Relaxed structures: P42/mnm RuO2(110) on P63/mmc Er(0001)

4 cells of RuO2(110) on 7 of Er(0001), with [001] along [1-100]; the film is strained by −0.6% and −1.2% in the plane and +0.5% along its normal. The learned potential PET-MAD placed the film on the substrate, for up to three pairs of terminations. DFT then relaxed up to 6 Å on each side of the interface, with the rest of the substrate held and the rest of the film rigid, and the same atoms of each slab alone.

The interface (35 Er, 64 O and 32 Ru atoms), relaxed in r2SCAN+rVV10:
131
Lattice="0 6.1808 0 -12.4897 -3.0904 0 0 0 38.4" pbc="T T F"
Er -10.705 -2.074 6.754
Er -8.921 1.017 6.754
Er -5.352 1.017 6.754
Er -1.784 1.017 6.754
Er -7.136 4.107 6.754
Er -3.568 4.107 6.754
Er 0 4.107 6.754
Er -8.921 -1.033 9.528
Er -5.352 -1.033 9.528
Er -10.705 2.058 9.528
Er -7.136 2.058 9.528
Er -3.568 2.058 9.528
Er 0.001 2.057 9.528
Er -1.784 5.148 9.528
Er -10.705 -2.06 12.416
Er -8.921 1.03 12.416
Er -5.353 1.03 12.416
Er -1.784 1.03 12.416
Er -7.137 4.12 12.416
Er -3.568 4.121 12.416
Er 0 4.12 12.416
Er -8.974 -0.955 15.147
Er -3.527 2.044 15.075
Er -10.611 2.105 15.143
Er -1.774 5.16 15.123
Er -5.459 -0.962 15.21
Er -0.02 2.021 15.223
Er -7.04 2.138 15.215
Er -3.651 4.105 17.959
Er -12.476 1.004 18.066
Er -10.84 -2.12 18.329
Er -8.408 1.009 18.316
Er -5.038 0.991 18.368
Er -1.683 0.991 18.371
Er -7.394 4.077 18.39
O -9.218 -0.82 18.946
O -3.326 2.341 19.03
O -3.31 -0.393 19.135
O -9.285 2.723 19.156
O -11.265 0.947 19.926
O -1.345 4.066 19.88
Ru -0.066 2.557 20.431
Ru -0.049 5.576 20.405
O -11.35 -2.104 20.525
Ru -6.315 -0.555 20.528
O -1.271 0.968 20.544
Ru -6.331 2.522 20.521
O -5.08 4.075 20.505
O -7.628 0.984 20.59
O -5.123 0.99 20.582
O -7.502 4.084 20.597
Ru -9.408 -2.058 20.713
Ru -3.21 0.999 20.734
Ru -3.192 4.083 20.699
Ru -9.517 1.031 20.823
O -3.168 -0.566 21.891
O -9.521 -0.529 21.934
O -9.505 2.59 21.93
O -3.163 2.559 21.895
O -0.109 2.548 22.535
O -6.356 -0.542 22.593
O -6.35 2.541 22.593
O -0.103 5.617 22.554
O -10.699 -2.085 23.84
Ru -3.232 -0.555 23.839
O -10.698 1.004 23.836
O -8.267 1.002 23.841
Ru -6.357 1 23.797
O -4.446 0.998 23.801
O -2.02 0.995 23.823
Ru -0.115 0.998 23.767
Ru -3.232 2.546 23.841
O -8.269 4.094 23.837
Ru -6.369 4.089 23.791
O -4.454 4.089 23.809
O -2.015 4.085 23.837
Ru -0.112 4.087 23.771
Ru -9.485 -0.542 23.862
Ru -9.485 2.549 23.861
O -6.355 -0.547 25.055
O -6.355 2.544 25.055
O -0.11 2.544 25.055
O -0.11 5.634 25.055
O -9.482 -0.545 25.75
O -3.237 -0.545 25.75
O -9.482 2.545 25.75
O -3.237 2.545 25.75
O -11.399 -2.09 26.994
Ru -9.482 -2.091 26.976
Ru -6.36 -0.545 27.01
O -11.399 1 26.994
Ru -9.482 0.999 26.976
O -7.565 1 26.989
O -5.154 1 26.994
Ru -3.237 0.999 26.976
O -1.32 1 26.989
Ru -6.36 2.545 27.01
Ru -0.115 2.545 27.01
O -7.565 4.091 26.989
O -5.154 4.09 26.994
Ru -3.237 4.089 26.976
O -1.32 4.091 26.989
Ru -0.115 5.635 27.01
O -9.481 -0.546 28.196
O -3.236 -0.546 28.196
O -9.481 2.544 28.196
O -3.236 2.544 28.196
O -6.362 -0.549 28.952
O -6.362 2.541 28.952
O -0.118 2.541 28.952
O -0.118 5.632 28.952
Ru -9.485 -0.552 30.069
Ru -3.241 -0.552 30.069
Ru -9.485 2.539 30.069
Ru -3.241 2.539 30.069
O -10.677 -2.097 30.211
O -10.677 0.993 30.211
O -8.294 0.995 30.215
Ru -6.363 0.997 30.246
O -4.432 0.993 30.211
O -2.049 0.995 30.215
Ru -0.119 0.997 30.246
O -8.294 4.085 30.215
Ru -6.363 4.087 30.246
O -4.432 4.084 30.211
O -2.049 4.085 30.215
Ru -0.119 4.087 30.246
O -6.363 -0.548 31.355
O -6.363 2.542 31.355
O -0.118 2.542 31.355
O -0.118 5.632 31.355

The strained slab of P42/mnm RuO2(110) alone (64 O and 32 Ru atoms), relaxed in r2SCAN+rVV10:
96
Lattice="0 6.1808 0 -12.4897 -3.0904 0 0 0 25.6" pbc="T T F"
O -9.384 -0.484 6.857
O -3.139 -0.484 6.857
O -9.384 2.607 6.856
O -3.139 2.607 6.856
Ru -9.383 -2.029 7.944
Ru -9.383 1.062 7.944
Ru -3.138 1.062 7.944
Ru -3.138 4.152 7.944
O -11.314 -2.03 8.016
O -11.314 1.06 8.016
O -7.451 1.062 8.014
O -5.069 1.06 8.016
O -1.206 1.062 8.014
O -7.451 4.153 8.014
O -5.069 4.151 8.016
O -1.206 4.153 8.014
Ru -6.26 -0.484 8.157
Ru -6.26 2.607 8.157
Ru -0.015 2.607 8.157
Ru -0.015 5.697 8.157
O -9.382 -0.484 9.259
O -3.137 -0.484 9.259
O -9.382 2.607 9.259
O -3.138 2.607 9.259
O -6.261 -0.484 10.016
O -6.261 2.607 10.016
O -0.016 2.607 10.016
O -0.016 5.697 10.016
O -10.591 -2.028 11.203
Ru -9.383 -0.483 11.185
Ru -3.139 -0.483 11.185
O -10.591 1.063 11.203
O -8.175 1.061 11.205
Ru -6.261 1.062 11.237
O -4.347 1.063 11.203
O -1.93 1.061 11.205
Ru -0.016 1.062 11.237
Ru -9.383 2.607 11.185
Ru -3.139 2.607 11.185
O -8.175 4.151 11.205
Ru -6.261 4.152 11.237
O -4.347 4.153 11.203
O -1.93 4.151 11.205
Ru -0.016 4.152 11.237
O -6.26 -0.484 12.453
O -6.26 2.607 12.453
O -0.015 2.607 12.453
O -0.015 5.697 12.453
O -9.387 -0.482 13.148
O -3.142 -0.482 13.148
O -9.387 2.608 13.148
O -3.142 2.608 13.148
O -11.304 -2.027 14.392
Ru -9.387 -2.028 14.374
Ru -6.265 -0.482 14.408
O -11.304 1.063 14.392
Ru -9.387 1.062 14.374
O -7.47 1.063 14.388
O -5.059 1.063 14.392
Ru -3.142 1.062 14.374
O -1.225 1.063 14.388
Ru -6.265 2.608 14.408
Ru -0.02 2.608 14.408
O -7.47 4.154 14.388
O -5.059 4.153 14.392
Ru -3.142 4.152 14.374
O -1.225 4.154 14.388
Ru -0.02 5.698 14.408
O -9.386 -0.483 15.595
O -3.141 -0.483 15.595
O -9.386 2.607 15.595
O -3.141 2.607 15.595
O -6.268 -0.486 16.35
O -6.268 2.604 16.35
O -0.023 2.604 16.35
O -0.023 5.695 16.35
Ru -9.391 -0.489 17.468
Ru -3.146 -0.489 17.468
Ru -9.391 2.602 17.468
Ru -3.146 2.602 17.468
O -10.582 -2.034 17.609
O -10.582 1.056 17.609
O -8.199 1.058 17.613
Ru -6.269 1.06 17.644
O -4.337 1.056 17.609
O -1.954 1.058 17.613
Ru -0.024 1.06 17.644
O -8.199 4.148 17.613
Ru -6.269 4.15 17.644
O -4.337 4.147 17.609
O -1.954 4.148 17.613
Ru -0.024 4.15 17.644
O -6.268 -0.486 18.753
O -6.268 2.605 18.753
O -0.023 2.605 18.753
O -0.023 5.695 18.753
